Monoclinic SrZrBi2O8 from first principles

This crystal was built from SrZrAs2O8 (C2/m; itself a constructed crystal) by replacing As by Bi.

We optimised the atoms and lattice with plane-wave r2SCAN in our DFT code, keeping the symmetry. For comparison we relaxed it with the hybrid HSE06 (our DFT code) and PBEsol (our DFT code).

Computing times, on virtual CPUs of a shared AMD EPYC server
Method | k-points | One run
r2SCAN (our DFT code) | 6×6×4 | 67 s on 1 CPU
PBEsol (our DFT code) | 6×6×4 | 37 s on 1 CPU
r2SCAN+D3(BJ)-ATM (our DFT code) | 6×6×4 | 33 s on 1 CPU
HSE06 (our DFT code) | 4×4×3 | 65 s on 1 CPU
PBE0+SOC (our DFT code) | 4×4×3 | 2.6 min on 4 CPUs
One run is the wall time to compute the 12-atom cell from scratch, at fixed geometry with those k-points, plus any analysis of its bands, orbitals and charges, which differs between methods. Semilocal runs correct the energies, forces and stresses of HSE06 (our DFT code) and PBE0+SOC (our DFT code) for a coarse k-mesh, and a single run's time leaves them out.

An atom moved by 1.0 Å as the cell relaxed, so its bonds may not be those that it was built with. The cell's proportions changed by 45% as it relaxed. To within 0.02 Å, the relaxed crystal has the higher symmetry Cmmm. In a test of crystals so near a higher symmetry, about one in twenty had stopped over 1 meV per atom short of its minimum. Spin-orbit coupling is left out of the properties listed below, though the crystal holds Bi. The HSE06 k-mesh is coarse, which can put its gap about 0.05 eV off.

data_SrZrBi2O8
_symmetry_space_group_name_H-M 'C2/m'
_symmetry_Int_Tables_number 12
_cell_length_a 7.332
_cell_length_b 6.959
_cell_length_c 6.809
_cell_angle_alpha 90
_cell_angle_beta 90.01
_cell_angle_gamma 90
loop_
_atom_site_label
_atom_site_fract_x
_atom_site_fract_y
_atom_site_fract_z
O1 0.3032 0 0.5
O2 0.6745 0 0
O3 0.0001 0.2061 0.7166
Bi1 0.5 0 0.2539
Sr1 0 0 0
Zr1 0 0 0.5

Property | Method and value
Band gap (eV) | r2SCAN gives 0.55, HSE06 gives 1.69, PBEsol gives 0.09
Formation energy (eV/atom) | r2SCAN gives −1.942, HSE06 gives −1.757, PBEsol gives −1.838
Volume per atom (Å³) | r2SCAN gives 14.48, HSE06 gives 14.27, PBEsol gives 14.43
Bulk modulus (GPa) | HSE06 gives 148, PBEsol gives 135

In r2SCAN the gap is direct; the valence edge is mainly O p; the conduction edge is mainly O p and Bi s. PBE0 typically makes a semiconductor's gap 0.5 eV too wide. The hybrid PBE0+SOC in our DFT code disagrees on the band gap, giving 2.48 eV. BLYP in the program VASP disagrees on the volume per atom, giving 15.58 Å³. TM in the program VASP has no result, as it failed a test of convergence.

At 0 K, r2SCAN finds no imaginary vibration at the zone centre.